Relaxed structures from a DFT study of Ru on Si's site paired with one Si vacancy in RuSi (Pm-3m)

They can include metastable forms and reference structures, such as a clean host or a free molecule. Learned potentials proposed many of the starting structures, and made any amorphous part.

A periodic cell (Ru55Si52), relaxed in r2SCAN:
107
Lattice="8.7413 8.7413 0 8.7413 0 8.7413 8.7413 -8.7413 0" pbc="T T T"
Ru 8.754 -2.901 0.005
Ru 11.659 -2.906 0.004
Ru 14.562 -2.905 0.003
Ru 8.758 0 0.006
Ru 11.658 -0.002 0.011
Ru 14.563 -0.002 0.004
Ru 5.834 2.934 0.001
Ru 8.746 2.911 0.004
Ru 11.657 2.899 0.006
Ru 14.558 2.902 0.005
Ru 8.723 5.823 0.001
Ru 10.215 -7.299 1.456
Si 7.273 -4.358 1.456
Si 10.201 -4.422 1.456
Si 13.123 -4.367 1.456
Si 10.192 -1.462 1.456
Si 13.109 -1.452 1.456
Si 16.024 -1.466 1.456
Si 7.193 -1.449 1.456
Si 4.309 1.358 1.456
Si 7.271 1.452 1.456
Si 10.2 1.456 1.456
Si 13.119 1.464 1.456
Si 16.079 1.456 1.456
Si 7.287 4.37 1.456
Si 10.205 4.386 1.455
Si 13.106 4.464 1.456
Si 10.299 7.347 1.456
Ru 11.697 -5.785 2.944
Ru 14.575 -5.807 2.91
Ru 8.754 -2.901 2.906
Ru 11.659 -2.906 2.907
Ru 14.562 -2.906 2.908
Ru 17.463 -2.918 2.91
Ru 5.867 0.04 2.945
Ru 8.758 0 2.904
Ru 11.659 -0.002 2.901
Ru 14.563 -0.003 2.907
Ru 17.442 -0.04 2.944
Ru 8.746 2.911 2.907
Ru 11.657 2.899 2.905
Ru 14.558 2.902 2.906
Ru 17.448 2.951 2.949
Ru 11.616 5.79 2.945
Ru 14.599 5.798 2.942
Ru 20.404 -0.006 3.009
Si 7.273 1.443 4.35
Si 18.954 1.444 4.307
Si 10.213 4.384 4.35
Si 13.131 7.267 4.29
Si 13.125 -7.289 4.378
Si 10.2 -4.362 4.377
Si 13.125 -4.356 4.38
Si 16.032 -4.376 4.362
Si 10.201 -1.452 4.362
Si 16.013 -1.468 4.38
Si 18.946 -1.468 4.378
Si 7.283 -1.448 4.352
Si 13.105 -1.448 4.368
Si 10.2 1.457 4.374
Si 13.109 1.456 4.362
Si 16.019 1.457 4.377
Si 13.104 4.373 4.352
Si 15.997 4.401 4.359
Ru 14.568 -5.825 5.829
Ru 8.741 -2.912 5.824
Ru 11.659 -2.91 5.811
Ru 14.563 -2.906 5.816
Ru 17.482 -2.912 5.829
Ru 20.4 -2.91 5.841
Ru 8.741 0 5.818
Ru 11.66 -0.004 5.793
Ru 14.566 -0.002 5.811
Ru 17.482 0 5.834
Ru 23.307 -0.002 5.841
Ru 8.741 2.915 5.818
Ru 11.656 2.915 5.818
Ru 14.568 2.916 5.823
Ru 17.482 2.915 5.835
Ru 20.398 2.915 5.834
Ru 14.563 5.835 5.837
Ru 20.401 -0.004 5.859
Si 16.019 -7.284 7.276
Si 13.104 -4.368 7.301
Si 18.94 -4.362 7.276
Si 15.997 -4.34 7.293
Si 10.205 -1.468 7.275
Si 18.942 -1.452 7.291
Si 16.024 -1.448 7.301
Si 21.846 -1.448 7.284
Si 10.212 1.444 7.345
Si 16.014 1.444 7.303
Si 13.125 1.452 7.275
Si 18.941 1.457 7.279
Si 21.85 1.455 7.291
Si 13.125 4.385 7.272
Si 16.032 4.365 7.29
Si 18.954 4.384 7.303
Si 16.013 7.273 7.272
Si 13.131 -1.474 7.362
Ru 11.662 -0.005 8.644
Ru 17.447 -5.791 8.704
Ru 14.6 -2.943 8.711
Ru 14.608 0.04 8.707
Ru 11.697 2.957 8.708
Ru 20.358 5.79 8.707
Ru 17.441 8.701 8.707

A periodic cell (Ru55Si52), relaxed in r2SCAN:
107
Lattice="8.7413 8.7413 0 8.7413 0 8.7413 8.7413 -8.7413 0" pbc="T T T"
Ru 5.86 -2.944 0.03
Ru 5.868 0.034 0.031
Ru 8.745 2.912 0.001
Ru 11.623 5.789 0.031
Ru 10.215 -7.3 1.439
Si 7.259 -4.344 1.439
Si 4.381 -1.465 1.362
Si 7.282 -1.452 1.447
Si 7.265 1.444 1.442
Si 4.325 1.452 1.45
Si 10.213 4.391 1.442
Si 13.109 4.375 1.447
Si 10.205 7.332 1.45
Si 10.199 -4.424 1.455
Si 13.122 -4.359 1.454
Si 10.201 -1.462 1.453
Si 13.109 -1.452 1.462
Si 16.015 -1.465 1.454
Si 10.199 1.458 1.455
Si 13.119 1.456 1.453
Si 16.081 1.457 1.455
Si 7.288 4.369 1.455
Ru 11.692 -5.788 2.95
Ru 8.742 -2.904 2.912
Ru 11.66 -2.9 2.898
Ru 14.566 -2.91 2.897
Ru 5.831 -0.003 2.926
Ru 8.745 0.003 2.909
Ru 11.657 0.001 2.894
Ru 14.557 -0.004 2.899
Ru 17.446 -0.035 2.95
Ru 5.834 2.914 2.912
Ru 8.745 2.912 2.91
Ru 11.654 2.913 2.91
Ru 14.561 2.915 2.912
Ru 8.742 5.823 2.912
Ru 11.659 5.827 2.926
Ru 14.564 5.834 2.924
Ru 17.446 2.952 2.95
Ru 11.697 8.702 2.951
Si 18.941 1.458 4.314
Si 13.122 -7.285 4.38
Si 13.123 -4.35 4.389
Si 16.013 -4.357 4.382
Si 10.215 -4.344 4.395
Si 10.207 -1.452 4.372
Si 16.007 -1.466 4.389
Si 18.942 -1.465 4.38
Si 7.291 -1.449 4.363
Si 10.213 1.444 4.389
Si 13.109 1.45 4.372
Si 16 1.441 4.395
Si 7.288 1.458 4.366
Si 10.199 4.369 4.366
Si 13.106 4.366 4.363
Si 16.014 4.384 4.381
Si 13.126 7.272 4.375
Si 13.106 -1.45 4.457
Ru 14.566 -5.841 5.829
Ru 11.624 -2.945 5.794
Ru 14.602 -2.945 5.794
Ru 17.498 -2.909 5.83
Ru 20.403 -2.909 5.831
Ru 8.728 -0.002 5.823
Ru 11.623 0.033 5.786
Ru 14.601 0.033 5.795
Ru 17.497 -0.003 5.838
Ru 20.402 -0.004 5.832
Ru 23.306 -0.004 5.831
Ru 8.742 2.915 5.821
Ru 11.659 2.928 5.824
Ru 14.564 2.927 5.831
Ru 17.483 2.915 5.835
Ru 20.401 2.9 5.838
Ru 14.566 5.833 5.83
Ru 17.471 5.834 5.831
Si 16.015 -7.285 7.274
Si 18.942 -4.359 7.274
Si 13.107 -4.282 7.289
Si 16.007 -4.35 7.273
Si 10.292 -1.466 7.273
Si 18.933 -1.452 7.286
Si 15.939 -1.45 7.289
Si 21.848 -1.45 7.289
Si 13.122 1.365 7.273
Si 16.023 1.45 7.287
Si 10.205 1.452 7.329
Si 18.942 1.456 7.277
Si 21.851 1.465 7.286
Si 13.126 4.378 7.27
Si 16.032 4.366 7.289
Si 18.948 4.375 7.287
Si 16.02 7.272 7.269
Ru 17.446 -5.789 8.704
Ru 17.497 -2.9 8.735
Ru 20.402 -2.907 8.735
Ru 23.306 -2.908 8.734
Ru 11.677 -0.02 8.719
Ru 17.502 0 8.739
Ru 20.401 -0.003 8.735
Ru 23.306 -0.004 8.735
Ru 14.572 2.929 8.736
Ru 20.398 2.897 8.739
Ru 23.298 2.901 8.735
Ru 11.697 2.954 8.699
Ru 17.469 5.826 8.736
Ru 17.445 8.701 8.698

A periodic cell (Ru55Si52), relaxed in r2SCAN:
107
Lattice="8.7413 8.7413 0 8.7413 0 8.7413 8.7413 -8.7413 0" pbc="T T T"
Ru 5.826 -2.926 0.004
Ru 8.745 -2.908 0.001
Ru 11.664 -2.89 0.003
Ru 14.567 -2.901 0.004
Ru 8.755 0.007 0.006
Ru 11.655 0.008 0.008
Ru 14.556 0.004 0.002
Ru 8.755 2.907 0.006
Ru 11.655 2.906 0.007
Ru 14.557 2.911 0.003
Ru 8.745 5.822 0.001
Ru 11.664 5.804 0.002
Ru 10.259 -7.284 1.456
Si 13.116 -4.453 1.456
Si 7.274 -4.363 1.456
Si 10.208 -4.427 1.456
Si 10.202 -1.461 1.456
Si 13.108 -1.459 1.456
Si 16.015 -1.464 1.456
Si 4.375 -1.374 1.456
Si 7.282 -1.447 1.456
Si 7.19 1.457 1.456
Si 10.193 1.457 1.456
Si 13.115 1.457 1.456
Si 16.066 1.457 1.456
Si 7.282 4.361 1.456
Si 10.202 4.375 1.456
Si 13.108 4.374 1.456
Si 10.208 7.342 1.456
Ru 14.606 -5.795 2.946
Ru 8.744 -2.908 2.912
Ru 11.663 -2.89 2.909
Ru 14.567 -2.901 2.908
Ru 5.865 -0.032 2.945
Ru 8.756 0.007 2.906
Ru 11.656 0.008 2.905
Ru 14.557 0.004 2.91
Ru 17.433 -0.025 2.938
Ru 8.756 2.907 2.906
Ru 11.656 2.906 2.905
Ru 14.557 2.911 2.91
Ru 17.433 2.94 2.939
Ru 8.743 5.822 2.912
Ru 11.663 5.804 2.909
Ru 14.567 5.815 2.909
Ru 11.653 -5.763 2.977
Ru 20.395 -0.064 2.978
Si 13.116 -7.284 4.287
Si 16.018 -4.393 4.348
Si 7.277 -1.435 4.348
Si 18.949 1.457 4.313
Si 10.218 -4.378 4.363
Si 13.125 -4.364 4.376
Si 10.2 -1.453 4.366
Si 16.016 -1.467 4.381
Si 13.105 -1.448 4.361
Si 18.959 -1.449 4.363
Si 7.282 1.457 4.36
Si 10.202 1.457 4.374
Si 13.108 1.457 4.373
Si 16.015 1.457 4.377
Si 10.201 4.367 4.366
Si 13.105 4.362 4.361
Si 16.016 4.382 4.381
Si 13.125 7.278 4.376
Ru 14.567 -5.832 5.839
Ru 8.744 -2.913 5.827
Ru 11.656 -2.914 5.827
Ru 14.567 -2.914 5.827
Ru 17.485 -2.913 5.827
Ru 8.744 0.002 5.821
Ru 11.663 0.004 5.803
Ru 14.567 0.005 5.814
Ru 17.485 0.002 5.832
Ru 23.308 0.005 5.839
Ru 8.744 2.913 5.821
Ru 11.663 2.91 5.803
Ru 14.567 2.91 5.814
Ru 17.485 2.913 5.833
Ru 11.656 5.828 5.827
Ru 14.567 5.828 5.827
Ru 20.404 0.003 5.851
Ru 20.404 2.91 5.85
Si 16.015 -7.284 7.277
Si 13.105 -4.379 7.292
Si 16.016 -4.36 7.273
Si 18.959 -4.377 7.291
Si 13.125 -1.463 7.277
Si 18.942 -1.453 7.288
Si 10.218 -1.449 7.291
Si 16.018 -1.435 7.306
Si 21.846 -1.448 7.292
Si 10.208 1.457 7.341
Si 16.023 1.457 7.293
Si 18.943 1.457 7.28
Si 21.849 1.457 7.281
Si 16.018 4.349 7.306
Si 13.125 4.377 7.277
Si 18.942 4.367 7.288
Si 16.016 7.273 7.273
Si 13.116 1.457 7.366
Ru 17.433 -5.802 8.715
Ru 11.652 -0.064 8.677
Ru 14.606 -0.032 8.708
Ru 14.606 2.947 8.708
Ru 11.653 2.979 8.675
Ru 17.432 8.716 8.714

A periodic cell (Ru55Si52), relaxed in r2SCAN:
107
Lattice="8.7413 8.7413 0 8.7413 0 8.7413 8.7413 -8.7413 0" pbc="T T T"
Ru 5.81 -2.894 0.001
Ru 11.651 -2.86 0.004
Ru 14.518 0.006 0.004
Ru 8.747 2.91 0.011
Ru 5.986 0.053 0.051
Ru 11.604 5.672 0.051
Ru 2.078 0.838 0.835
Si 7.277 -4.361 1.427
Si 10.21 -1.452 1.445
Si 4.367 1.415 1.412
Si 10.213 1.444 1.441
Si 13.11 1.447 1.445
Si 10.242 7.29 1.412
Si 10.182 -4.435 1.473
Si 13.113 -4.361 1.453
Si 7.294 -1.454 1.455
Si 16.018 -1.456 1.453
Si 4.329 -1.413 1.45
Si 13.102 -1.445 1.452
Si 7.303 1.474 1.472
Si 16.093 1.476 1.473
Si 7.279 4.378 1.456
Si 10.183 4.354 1.472
Si 13.111 4.363 1.455
Ru 11.659 -5.845 2.893
Ru 5.825 -2.909 2.911
Ru 8.748 -2.888 2.906
Ru 11.656 -2.92 2.919
Ru 14.564 -2.907 2.887
Ru 5.843 0.001 2.926
Ru 8.747 0.014 2.907
Ru 11.661 -0.004 2.86
Ru 14.577 0.001 2.919
Ru 17.503 -0.002 2.893
Ru 5.827 2.911 2.908
Ru 8.738 2.919 2.916
Ru 11.643 2.91 2.907
Ru 14.545 2.909 2.906
Ru 8.746 5.83 2.908
Ru 11.656 5.814 2.926
Ru 17.445 2.954 2.951
Ru 20.45 -0.051 3.069
Si 18.923 1.476 4.303
Si 13.113 -7.285 4.378
Si 10.227 -4.361 4.377
Si 13.085 -4.378 4.36
Si 16.01 -4.353 4.385
Si 7.292 -1.456 4.362
Si 10.2 -1.454 4.36
Si 13.131 -1.473 4.435
Si 18.942 -1.456 4.378
Si 16.035 -1.428 4.36
Si 16.018 1.43 4.377
Si 7.279 1.458 4.375
Si 10.183 1.474 4.352
Si 13.111 1.458 4.36
Si 10.199 4.378 4.375
Si 13.114 4.365 4.362
Si 16.043 4.355 4.353
Si 13.13 7.269 4.386
Ru 11.604 0.053 5.669
Ru 14.564 -5.852 5.832
Ru 11.656 -5.82 5.819
Ru 14.609 -2.952 5.787
Ru 8.743 -2.909 5.83
Ru 11.653 -2.894 5.845
Ru 17.509 -2.907 5.832
Ru 8.728 0.001 5.812
Ru 14.551 0.004 5.845
Ru 17.477 0.001 5.819
Ru 8.746 2.911 5.827
Ru 11.656 2.929 5.812
Ru 14.566 2.914 5.83
Ru 11.669 5.834 5.831
Ru 14.574 5.824 5.821
Ru 14.565 8.729 5.831
Ru 20.392 0.006 5.878
Ru 17.49 2.909 5.851
Si 16.018 -7.285 7.283
Si 16.035 -4.378 7.311
Si 18.942 -4.361 7.283
Si 13.131 -4.304 7.265
Si 15.961 -1.473 7.265
Si 10.204 -1.413 7.326
Si 18.944 -1.445 7.293
Si 21.84 -1.442 7.297
Si 10.242 1.415 7.287
Si 18.951 1.448 7.286
Si 13.07 1.453 7.326
Si 16.036 1.458 7.284
Si 21.844 1.454 7.293
Si 13.13 4.389 7.266
Si 16.033 4.365 7.282
Si 18.941 4.363 7.284
Si 16.01 7.269 7.266
Ru 12.493 -0.836 7.902
Ru 14.577 -5.819 8.739
Ru 17.502 -5.845 8.737
Ru 20.45 -5.67 8.687
Ru 17.477 -2.92 8.739
Ru 26.068 -0.051 8.687
Ru 17.536 -0.004 8.734
Ru 20.397 0.001 8.739
Ru 14.584 2.929 8.739
Ru 20.403 2.862 8.734
Ru 14.565 5.834 8.726
Ru 17.47 5.814 8.739

A periodic cell (Ru55Si52), relaxed in r2SCAN:
107
Lattice="8.7413 8.7413 0 8.7413 0 8.7413 8.7413 -8.7413 0" pbc="T T T"
Ru 5.841 -5.814 0.002
Ru 8.73 -2.925 0.002
Ru 14.559 -2.901 0.002
Ru 5.847 2.934 0.008
Ru 8.753 2.904 0.002
Ru 8.723 5.81 0.008
Ru 11.656 0.001 0.105
Ru 10.623 -7.707 1.142
Ru 3.948 -1.032 1.142
Si 7.285 -4.369 1.432
Si 4.274 1.361 1.369
Si 10.296 7.383 1.369
Si 10.194 -4.432 1.464
Si 13.124 -4.362 1.465
Si 7.223 -1.461 1.464
Si 10.197 -1.458 1.462
Si 16.019 -1.467 1.465
Si 13.106 -1.449 1.466
Si 7.292 1.47 1.465
Si 10.205 1.452 1.466
Si 13.115 1.46 1.462
Si 16.089 1.463 1.464
Si 7.285 4.372 1.456
Si 10.187 4.365 1.465
Si 13.118 4.434 1.464
Ru 11.671 -5.817 2.918
Ru 8.76 -2.895 2.902
Ru 11.662 -2.908 2.907
Ru 14.569 -2.912 2.906
Ru 5.838 0.016 2.918
Ru 8.746 0.008 2.907
Ru 14.565 -0.006 2.907
Ru 17.474 -0.013 2.918
Ru 5.828 2.915 2.912
Ru 8.743 2.914 2.906
Ru 11.649 2.911 2.907
Ru 14.552 2.897 2.902
Ru 17.463 2.936 2.924
Ru 8.742 5.829 2.912
Ru 11.641 5.819 2.918
Ru 14.59 5.808 2.924
Ru 11.656 0.001 2.982
Ru 20.397 0.001 3.249
Si 18.893 1.505 4.338
Si 16.026 4.372 4.319
Si 13.16 7.239 4.338
Si 13.131 -7.265 4.415
Si 10.217 -4.372 4.354
Si 13.105 -4.379 4.366
Si 16.026 -4.369 4.383
Si 10.199 -1.455 4.38
Si 13.122 -1.465 4.394
Si 18.922 -1.474 4.415
Si 7.283 -1.438 4.354
Si 16.036 -1.448 4.366
Si 16.029 1.44 4.354
Si 7.276 1.45 4.366
Si 10.189 1.468 4.394
Si 13.113 1.458 4.38
Si 10.207 4.381 4.366
Si 13.095 4.375 4.354
Ru 11.654 -5.824 5.827
Ru 14.561 -5.835 5.839
Ru 17.478 -5.821 5.82
Ru 8.738 -2.917 5.821
Ru 11.66 -2.908 5.811
Ru 14.575 -2.918 5.82
Ru 17.492 -2.904 5.839
Ru 5.831 -0.001 5.827
Ru 8.746 0.005 5.811
Ru 14.565 -0.002 5.811
Ru 17.481 0.003 5.827
Ru 11.652 2.911 5.811
Ru 14.574 2.92 5.821
Ru 17.486 2.912 5.833
Ru 11.658 5.826 5.827
Ru 14.566 5.832 5.833
Ru 11.656 0.001 5.901
Ru 20.397 0.001 5.99
Si 16.029 -7.281 7.279
Si 13.115 -4.366 7.279
Si 16.026 -4.369 7.311
Si 18.938 -4.373 7.279
Si 10.195 -1.459 7.292
Si 16.023 -1.458 7.279
Si 18.948 -1.448 7.314
Si 21.841 -1.443 7.307
Si 18.953 1.445 7.307
Si 13.117 1.462 7.292
Si 16.045 1.479 7.266
Si 21.846 1.45 7.314
Si 13.133 4.39 7.266
Si 16.026 4.372 7.293
Si 18.92 4.354 7.266
Si 16.008 7.265 7.266
Si 12.971 -1.313 7.471
Si 10.341 1.316 7.471
Ru 17.508 -5.851 8.729
Ru 20.461 -5.677 8.697
Ru 14.545 -2.888 8.729
Ru 20.389 -2.865 8.735
Ru 26.076 -0.062 8.697
Ru 17.531 -0.007 8.735
Ru 23.263 0.01 8.735
Ru 14.719 0.065 8.697
Ru 20.406 2.868 8.735
Ru 20.334 5.68 8.697
